Relaxed structures: Cmc21 SrBi2Ta2O9(100) on Fd-3m Si(110)

2 cells of SrBi2Ta2O9(100) on 3 of Si(110), with [001] along [001]; the film is strained by +4.1% and −1.6% in the plane and −0.8% along its normal. The learned potential PET-MAD placed the film on the substrate, for up to three pairs of terminations. DFT then relaxed up to 6 Å on each side of the interface, with the rest of the substrate held and the rest of the film rigid, and the same atoms of each slab alone.

The interface (16 Bi, 6 H, 72 O, 72 Si, 8 Sr and 16 Ta atoms), relaxed in r2SCAN+rVV10:
190
Lattice="0 5.431 0 -11.5209 0 0 0 0 64" pbc="T T F"
H -11.513 2.223 7.749
H -7.673 2.223 7.749
H -3.832 2.223 7.749
H -9.589 4.58 7.749
H -5.749 4.58 7.749
H -1.909 4.58 7.749
Si -9.593 0.02 8.964
Si -5.753 0.02 8.964
Si -1.913 0.02 8.964
Si -11.513 1.355 8.966
Si -7.672 1.355 8.966
Si -3.832 1.355 8.966
Si -11.515 2.723 10.865
Si -7.675 2.723 10.865
Si -3.834 2.723 10.865
Si -9.594 4.077 10.864
Si -5.754 4.077 10.864
Si -1.914 4.077 10.864
Si -9.599 0.004 12.779
Si -5.758 0.004 12.779
Si -1.918 0.004 12.779
Si -11.517 1.359 12.777
Si -7.677 1.359 12.777
Si -3.836 1.359 12.777
Si -7.681 2.716 14.692
Si -3.84 2.716 14.692
Si 0 2.716 14.692
Si -9.601 4.073 14.692
Si -5.76 4.073 14.692
Si -1.92 4.073 14.692
Si -9.601 0 16.612
Si -5.76 0 16.612
Si -1.92 0 16.612
Si -7.681 1.358 16.612
Si -3.84 1.358 16.612
Si 0 1.358 16.612
Si -7.681 2.716 18.532
Si -3.84 2.716 18.532
Si 0 2.716 18.532
Si -9.601 4.073 18.532
Si -5.76 4.073 18.532
Si -1.92 4.073 18.532
Si -9.601 0 20.453
Si -5.76 0 20.453
Si -1.92 0 20.453
Si -7.681 1.358 20.453
Si -3.84 1.358 20.453
Si 0 1.358 20.453
Si -7.681 2.716 22.373
Si -3.84 2.716 22.373
Si 0 2.716 22.373
Si -9.601 4.073 22.373
Si -5.76 4.073 22.373
Si -1.92 4.073 22.373
Si -9.601 0 24.293
Si -5.76 0 24.293
Si -1.92 0 24.293
Si -7.681 1.358 24.293
Si -3.84 1.358 24.293
Si 0 1.358 24.293
Si -7.657 2.705 26.226
Si -3.838 2.702 26.232
Si 0.001 2.74 26.189
Si -9.578 4.062 26.201
Si -5.754 4.064 26.204
Si -1.923 4.078 26.231
Si -9.579 0.046 28.069
Si -1.902 0.023 28.143
Si -3.852 1.317 28.15
Si -11.505 1.366 28.077
Si -7.647 1.359 28.167
Si -5.764 5.364 28.153
Si -11.517 2.804 29.906
Si -9.595 4.154 29.974
Si -7.778 2.69 30.122
Si -3.71 2.672 30.056
Si -5.714 4.001 30.108
Si -1.901 4.153 30.088
O -11.45 1.934 31.373
O -9.538 4.925 31.429
O -5.523 5.023 31.399
O -3.469 1.894 31.526
Bi -9.371 1.384 32.292
Bi -5.747 1.77 32.609
Bi -1.31 2.915 32.813
Bi -3.681 5.17 32.755
O -7.443 0.903 33.835
O -1.672 0.932 33.839
O -10.935 3.346 33.87
O -4.966 3.475 33.866
Ta -7.647 0.718 35.708
Ta -1.842 0.748 35.736
Ta -10.516 3.444 35.687
O -9.099 4.841 35.715
O -3.331 4.858 35.694
O -9.097 2.121 35.773
O -3.323 2.138 35.814
Ta -4.767 3.434 35.753
O -6.191 2.106 36.067
O -0.447 2.113 36.123
O -6.231 4.832 36.079
O -0.47 4.825 36.065
Sr -10.488 0.716 37.781
Sr -4.727 0.716 37.781
O -7.908 0.806 37.781
O -2.148 0.806 37.781
Sr -7.679 3.426 37.781
Sr -1.919 3.426 37.781
O -10.283 3.515 37.78
O -4.523 3.515 37.78
O -6.161 2.091 39.469
O -0.4 2.091 39.469
O -6.268 4.8 39.474
O -0.508 4.8 39.474
Ta -7.629 0.717 39.855
Ta -1.869 0.717 39.855
O -9.034 2.192 39.857
O -3.273 2.192 39.857
Ta -10.532 3.436 39.856
Ta -4.772 3.436 39.856
O -9.155 4.909 39.866
O -3.395 4.909 39.866
O -7.279 0.86 41.694
O -1.519 0.86 41.694
O -10.899 3.55 41.699
O -5.138 3.55 41.699
Bi -10.662 0.388 42.714
Bi -4.901 0.388 42.714
Bi -7.394 3.082 42.675
Bi -1.634 3.082 42.675
O -8.98 1.915 43.871
O -3.219 1.915 43.871
O -9.151 4.645 43.878
O -3.391 4.645 43.878
O -6.098 1.914 43.974
O -0.338 1.914 43.974
O -6.267 4.644 43.969
O -0.506 4.644 43.969
Bi -7.782 0.384 45.134
Bi -2.022 0.384 45.134
Bi -10.275 3.088 45.169
Bi -4.515 3.088 45.169
O -8.017 3.556 46.146
O -2.257 3.556 46.146
O -10.161 0.856 46.15
O -4.401 0.856 46.15
Ta -10.51 0.715 47.988
Ta -4.749 0.715 47.988
O -6.152 2.194 47.988
O -0.391 2.194 47.988
Ta -7.651 3.434 47.991
Ta -1.89 3.434 47.991
O -6.276 4.91 47.981
O -0.516 4.91 47.981
O -9.039 2.088 48.372
O -3.279 2.088 48.372
O -9.15 4.799 48.372
O -3.389 4.799 48.372
Sr -7.607 0.716 50.063
Sr -1.847 0.716 50.063
O -10.788 0.806 50.064
O -5.028 0.806 50.064
Sr -10.559 3.426 50.064
Sr -4.799 3.426 50.064
O -7.403 3.515 50.063
O -1.643 3.515 50.063
O -9.068 2.11 51.667
O -3.308 2.11 51.667
O -9.118 4.824 51.664
O -3.357 4.824 51.664
Ta -10.495 0.728 52.112
Ta -4.735 0.728 52.112
Ta -7.671 3.444 52.115
Ta -1.911 3.444 52.115
O -6.202 2.135 52.17
O -0.442 2.135 52.17
O -6.225 4.854 52.17
O -0.464 4.854 52.17
O -9.915 0.79 53.911
O -4.155 0.79 53.911
O -8.264 3.504 53.91
O -2.504 3.504 53.91
Bi -8.142 0.523 55.186
Bi -2.381 0.523 55.186
Bi -10.037 3.236 55.188
Bi -4.276 3.236 55.188
O -8.789 2.095 56.317
O -3.028 2.095 56.317
O -9.391 4.813 56.315
O -3.631 4.813 56.315

The strained slab of Cmc21 SrBi2Ta2O9(100) alone (16 Bi, 72 O, 8 Sr and 16 Ta atoms), relaxed in r2SCAN+rVV10:
112
Lattice="0 5.431 0 -11.5209 0 0 0 0 38.4" pbc="T T F"
O -5.865 2.038 6.811
O -0.103 2.037 6.811
O -6.419 4.752 6.81
O -0.658 4.753 6.81
Bi -10.945 0.472 7.93
Bi -5.185 0.473 7.929
Bi -7.098 3.189 7.932
Bi -1.337 3.189 7.931
O -6.963 0.74 9.214
O -1.203 0.74 9.214
O -11.08 3.458 9.216
O -5.32 3.458 9.215
O -9.005 2.081 10.948
O -3.245 2.081 10.948
Ta -7.55 0.67 11.01
Ta -1.789 0.67 11.01
Ta -10.485 3.385 11.009
Ta -4.724 3.385 11.009
O -9.04 4.798 10.951
O -3.28 4.798 10.951
O -6.114 2.048 11.457
O -0.354 2.048 11.457
O -6.17 4.764 11.459
O -0.41 4.764 11.459
Sr -10.418 0.657 13.059
O -7.839 0.747 13.06
Sr -4.658 0.657 13.059
O -2.079 0.747 13.06
Sr -7.61 3.368 13.059
Sr -1.85 3.368 13.059
O -10.214 3.456 13.059
O -4.454 3.456 13.059
O -6.091 2.032 14.748
O -0.331 2.032 14.748
O -6.199 4.742 14.753
O -0.439 4.742 14.753
Ta -7.56 0.658 15.133
Ta -1.799 0.658 15.133
O -8.964 2.133 15.136
O -3.204 2.133 15.136
Ta -10.463 3.377 15.135
Ta -4.703 3.377 15.135
O -9.086 4.85 15.144
O -3.325 4.85 15.144
O -7.21 0.801 16.973
O -1.45 0.801 16.973
O -10.83 3.492 16.977
O -5.069 3.492 16.977
Bi -10.592 0.33 17.993
Bi -4.832 0.33 17.993
Bi -7.325 3.023 17.954
Bi -1.564 3.023 17.954
O -8.911 1.856 19.15
O -3.15 1.856 19.15
O -9.082 4.586 19.157
O -6.198 4.585 19.248
O -3.321 4.586 19.157
O -0.437 4.585 19.248
O -6.029 1.856 19.253
O -0.268 1.856 19.253
Bi -7.713 0.326 20.413
Bi -1.952 0.326 20.413
Bi -10.206 3.029 20.448
Bi -4.446 3.029 20.448
O -10.092 0.797 21.429
O -4.331 0.797 21.429
O -7.948 3.497 21.425
O -2.188 3.497 21.425
Ta -10.441 0.656 23.267
Ta -4.68 0.656 23.267
O -6.083 2.135 23.267
O -0.322 2.135 23.267
Ta -7.582 3.375 23.269
Ta -1.821 3.375 23.269
O -6.207 4.852 23.259
O -0.447 4.852 23.259
O -8.97 2.03 23.651
O -3.21 2.03 23.651
O -9.081 4.74 23.65
O -3.32 4.74 23.65
O -10.719 0.747 25.343
Sr -7.538 0.657 25.342
O -4.959 0.747 25.343
Sr -1.778 0.657 25.342
Sr -10.49 3.368 25.342
Sr -4.73 3.368 25.342
O -7.334 3.456 25.342
O -1.574 3.456 25.342
O -8.999 2.051 26.945
O -3.238 2.051 26.945
O -9.049 4.765 26.942
O -3.288 4.765 26.942
Ta -10.426 0.669 27.39
Ta -4.665 0.669 27.39
O -6.133 2.077 27.449
O -0.372 2.077 27.449
Ta -7.602 3.386 27.394
Ta -1.841 3.386 27.394
O -6.155 4.795 27.449
O -0.395 4.795 27.449
O -9.846 0.731 29.19
O -4.086 0.731 29.19
O -8.195 3.445 29.189
O -2.435 3.445 29.189
Bi -8.072 0.464 30.465
Bi -2.312 0.464 30.465
Bi -9.968 3.178 30.467
Bi -4.207 3.178 30.467
O -8.719 2.036 31.596
O -2.959 2.036 31.596
O -9.322 4.754 31.594
O -3.562 4.754 31.594
